Relaxed crystal structures

MnSbSe2Br (Pnma), relaxed in r2SCAN+rVV10:
{"group": "Pnma", "cell": {"a": 9.896, "b": 3.964, "c": 12.817}, "sites": [["Mn", "4c", 0.0032, 0.25, 0.2359], ["Sb", "4c", 0.3124, 0.25, 0.9621], ["Se", "4c", 0.0557, 0.25, 0.6169], ["Se", "4c", 0.2463, 0.25, 0.3219], ["Br", "4c", 0.4338, 0.25, 0.6108]]}

Mn2ScSbO6 (R3), relaxed in r2SCAN+rVV10:
{"group": "R3", "cell": {"a": 5.322, "c": 14.006}, "sites": [["Mn", "3a", 0, 0, 0.29], ["Mn", "3a", 0, 0, 0.7865], ["Sc", "3a", 0, 0, 0.5082], ["Sb", "3a", 0, 0, 1.0034], ["O", "9b", 0.0441, 0.3393, 0.0747], ["O", "9b", 0.6373, 0.947, 0.5791]]}

LiMnSbTe3 (Cm), relaxed in r2SCAN+rVV10:
{"group": "Cm", "cell": {"a": 7.396, "b": 4.217, "c": 10.405, "beta": 90.32}, "sites": [["Li", "2a", 0, 0, 0], ["Mn", "2a", 0.3352, 0, 0.721], ["Sb", "2a", 0.6573, 0, 0.3622], ["Te", "2a", 0.3067, 0, 0.1911], ["Te", "2a", 0.665, 0, 0.8544], ["Te", "2a", 0.9732, 0, 0.546]]}

MnSbF7 (C2/m), relaxed in r2SCAN+rVV10:
{"group": "C2/m", "cell": {"a": 10.028, "b": 12.235, "c": 4.871, "beta": 91.19}, "sites": [["Mn", "4g", 0, 0.1228, 0], ["Sb", "4f", 0.25, 0.25, 0.5], ["F", "4i", 0.0775, 0, 0.2229], ["F", "8j", 0.0957, 0.244, 0.2581], ["F", "8j", 0.83, 0.144, 0.2646], ["F", "8j", 0.3298, 0.1402, 0.2972]]}

MnSbF5 (P-1), relaxed in r2SCAN+rVV10:
{"group": "P-1", "cell": {"a": 9.031, "b": 8.229, "c": 7.039, "alpha": 30.25, "beta": 52.3, "gamma": 45.86}, "sites": [["Mn", "2i", 0.1376, 0.1555, 0.8783], ["Sb", "2i", 0.3252, 0.1345, 0.2626], ["F", "2i", 1.0168, 0.7631, 0.3513], ["F", "2i", 0.3027, 0.2603, 0.8613], ["F", "2i", 0.3316, 0.2772, 0.4006], ["F", "2i", 0.4572, 0.6941, 1.097], ["F", "2i", 0.89, 0.3627, 1.0769]]}

MnSbClF4 (P-1), relaxed in r2SCAN+rVV10:
{"group": "P-1", "cell": {"a": 4.985, "b": 7.466, "c": 6.954, "alpha": 98.2, "beta": 107.03, "gamma": 102.23}, "sites": [["Mn", "2i", 0.383, 0.1164, 0.1686], ["Sb", "2i", 0.452, 0.3523, 0.7176], ["Cl", "2i", 0.8834, 1.064, 0.2009], ["F", "2i", 0.5424, 0.324, 0.4298], ["F", "2i", 0.5244, 0.3332, 0.0306], ["F", "2i", 0.1647, 0.4877, 0.1883], ["F", "2i", 0.3662, 0.8635, 0.2792]]}

MnSbOF3 (P-1), relaxed in r2SCAN+rVV10:
{"group": "P-1", "cell": {"a": 4.761, "b": 7.154, "c": 5.372, "alpha": 95.88, "beta": 92.33, "gamma": 79.63}, "sites": [["Mn", "2i", 0.4585, 0.6089, 0.2834], ["Sb", "2i", 0.1343, 0.1808, 0.2239], ["O", "2i", 0.3014, 0.3834, 0.3858], ["F", "2i", 0.8105, 0.3672, 0.0763], ["F", "2i", 0.3448, 0.2096, 0.8845], ["F", "2i", 0.856, 0.1973, 0.523]]}

KMnSbF6 (C2/m), relaxed in r2SCAN+rVV10:
{"group": "C2/m", "cell": {"a": 10.737, "b": 8.86, "c": 6.84, "beta": 79.72}, "sites": [["K", "4h", 0, 0.1947, 0.5], ["Mn", "4g", 0, 0.1756, 0], ["Sb", "4i", 0.2905, 0, 0.1174], ["F", "4i", 0.9387, 0, 0.1965], ["F", "4i", 0.2214, 0, 0.3984], ["F", "8j", 0.1555, 0.1821, 0.1453], ["F", "8j", 0.9162, 0.3425, 0.2064]]}

Mn2SbF7 (Cm), relaxed in r2SCAN+rVV10:
{"group": "Cm", "cell": {"a": 5.807, "b": 5.359, "c": 8.235, "beta": 85.02}, "sites": [["Mn", "2a", 0, 0, 0], ["Mn", "2a", 0.2944, 0, 0.3023], ["Sb", "2a", 0.6096, 0, 0.6259], ["F", "4b", 0.247, 0.2408, 0.1001], ["F", "4b", 0.5369, 0.2437, 0.4025], ["F", "2a", 0.2769, 0, 0.5986], ["F", "4b", 0.4875, 0.2472, 0.8028]]}

ZnMnSbF7 (P1), relaxed in r2SCAN+rVV10:
{"group": "P1", "cell": {"a": 6.746, "b": 6.77, "c": 7.189, "alpha": 113.69, "beta": 113.26, "gamma": 97.52}, "sites": [["Mn", "1a", 0.024, 0.976, 0.5], ["Mn", "1a", 0.896, 0.4201, 0.7826], ["Zn", "1a", 0.994, 0.0109, -0.0004], ["Zn", "1a", 0.4224, 0.8862, 0.2742], ["Sb", "1a", 0.3283, 0.565, 0.6055], ["Sb", "1a", 0.5789, 0.3174, 0.1144], ["F", "1a", 0.9466, 0.1131, 0.7724], ["F", "1a", 0.1194, 0.9304, 0.2506], ["F", "1a", 0.8014, 0.4508, 0.0364], ["F", "1a", 0.4356, 0.7882, 0.5149], ["F", "1a", 0.0275, 0.3051, 0.523], ["F", "1a", 0.3172, 0.0097, 0.0172], ["F", "1a", 0.8045, 0.6922, 0.7698], ["F", "1a", 0.6886, 0.8025, 0.2754], ["F", "1a", 0.198, 0.3544, 0.2678], ["F", "1a", 0.3751, 0.1943, 0.7783], ["F", "1a", 0.0714, 0.6876, 0.538], ["F", "1a", 0.7128, 0.0701, 0.0387], ["F", "1a", 0.2431, 0.5826, 0.9914], ["F", "1a", 0.581, 0.2189, 0.4842]]}

MgMnSbF7 (P1), relaxed in r2SCAN+rVV10:
{"group": "P1", "cell": {"a": 6.682, "b": 6.709, "c": 7.213, "alpha": 113.83, "beta": 113.64, "gamma": 96.53}, "sites": [["Mn", "1a", 0.024, 0.976, 0.5], ["Mn", "1a", 0.9031, 0.4203, 0.7879], ["Mg", "1a", 1.0026, 0.0143, 0.0067], ["Mg", "1a", 0.4199, 0.8865, 0.2767], ["Sb", "1a", 0.3388, 0.5608, 0.6039], ["Sb", "1a", 0.5816, 0.3196, 0.1169], ["F", "1a", 0.9549, 0.1115, 0.7797], ["F", "1a", 0.123, 0.9301, 0.2525], ["F", "1a", 0.7988, 0.4576, 0.039], ["F", "1a", 0.4404, 0.7777, 0.5044], ["F", "1a", 0.0352, 0.3097, 0.5302], ["F", "1a", 0.3234, 0.0052, 0.0329], ["F", "1a", 0.8191, 0.6991, 0.7787], ["F", "1a", 0.6887, 0.8142, 0.2786], ["F", "1a", 0.1947, 0.3474, 0.2659], ["F", "1a", 0.3775, 0.1828, 0.7812], ["F", "1a", 0.0814, 0.6907, 0.5421], ["F", "1a", 0.7247, 0.0737, 0.0419], ["F", "1a", 0.2524, 0.5763, 1.0059], ["F", "1a", 0.5804, 0.2193, 0.4965]]}
